Relaxed surfaces of CoSn3 (Cmce)

Miller indices refer to the conventional cell with roughly a = 17.0 Å, b = 6.2 Å, c = 6.2 Å. A slab's termination, or an adsorbate's site, needn't be the most stable one. Unless it was free, the lattice is the bulk crystal's, which may come from another functional.

A (100) slab with H added as an adsorbate (4 Co, 1 H and 12 Sn atoms), relaxed in RPBE with the first 10 atoms held:
17
Lattice="6.3577 0 0 0 6.3718 0 0 0 19.9655" pbc="T T F"
Sn 5.062 1.296 5.822
Sn 1.883 1.889 5.822
Sn 4.475 4.482 5.822
Sn 1.296 5.075 5.822
Co 3.179 0 7.428
Co 0 3.186 7.428
Sn 1.035 1.038 8.733
Sn 4.214 2.148 8.733
Sn 2.144 4.224 8.733
Sn 5.323 5.334 8.733
Co 6.332 3.236 10.073
Co 3.229 6.347 10.074
Sn 5.069 1.3 11.594
Sn 1.885 1.896 11.643
Sn 1.306 5.087 11.594
Sn 4.358 4.359 11.651
H 4.816 4.812 13.301

A (100) slab with H added as an adsorbate (4 Co, 1 H and 12 Sn atoms), relaxed in RPBE with the first 10 atoms held:
17
Lattice="6.3577 0 0 0 6.3718 0 0 0 19.9655" pbc="T T F"
Sn 5.062 1.296 5.822
Sn 1.883 1.889 5.822
Sn 4.475 4.482 5.822
Sn 1.296 5.075 5.822
Co 3.179 0 7.428
Co 0 3.186 7.428
Sn 1.035 1.038 8.733
Sn 4.214 2.148 8.733
Sn 2.144 4.224 8.733
Sn 5.323 5.334 8.733
Co 3.181 0.001 10.012
Co 0 3.186 10.021
H 0.004 3.185 11.522
Sn 5.124 1.166 11.622
Sn 2.021 1.948 11.616
Sn 4.343 4.424 11.62
Sn 1.232 5.213 11.613

A (100) slab with S added as an adsorbate (4 Co, 1 S and 12 Sn atoms), relaxed in RPBE with the first 10 atoms held:
17
Lattice="6.3577 0 0 0 6.3718 0 0 0 19.9655" pbc="T T F"
Sn 5.062 1.296 5.822
Sn 1.883 1.889 5.822
Sn 4.475 4.482 5.822
Sn 1.296 5.075 5.822
Co 3.179 0 7.428
Co 0 3.186 7.428
Sn 1.035 1.038 8.733
Sn 4.214 2.148 8.733
Sn 2.144 4.224 8.733
Sn 5.323 5.334 8.733
Co 3.176 0.002 10.17
Co 6.354 3.188 10.174
Sn 4.776 1.58 11.713
Sn 1.68 1.692 11.71
Sn 4.666 4.685 11.714
Sn 1.568 4.799 11.708
S 0.004 0.01 13.208

A (100) slab with S added as an adsorbate (4 Co, 1 S and 12 Sn atoms), relaxed in RPBE with the first 10 atoms held:
17
Lattice="6.3577 0 0 0 6.3718 0 0 0 19.9655" pbc="T T F"
Sn 5.062 1.296 5.822
Sn 1.883 1.889 5.822
Sn 4.475 4.482 5.822
Sn 1.296 5.075 5.822
Co 3.179 0 7.428
Co 0 3.186 7.428
Sn 1.035 1.038 8.733
Sn 4.214 2.148 8.733
Sn 2.144 4.224 8.733
Sn 5.323 5.334 8.733
Co 3.179 0 9.996
Co 0 3.186 10.282
Sn 5.204 0.982 11.531
Sn 2.2 2.03 11.53
Sn 4.158 4.342 11.53
Sn 1.153 5.39 11.531
S 0 3.186 12.676

A (100) slab (4 Co and 12 Sn atoms), relaxed in RPBE with the first 10 atoms held:
16
Lattice="6.3577 0 0 0 6.3718 0 0 0 19.9655" pbc="T T F"
Sn 5.062 1.296 5.822
Sn 1.883 1.889 5.822
Sn 4.475 4.482 5.822
Sn 1.296 5.075 5.822
Co 3.179 0 7.428
Co 0 3.186 7.428
Sn 1.035 1.038 8.733
Sn 4.214 2.148 8.733
Sn 2.144 4.224 8.733
Sn 5.323 5.334 8.733
Co 3.179 0.001 10.032
Co 0 3.186 10.033
Sn 5.017 1.342 11.654
Sn 1.838 1.846 11.653
Sn 4.519 4.527 11.653
Sn 1.34 5.032 11.653
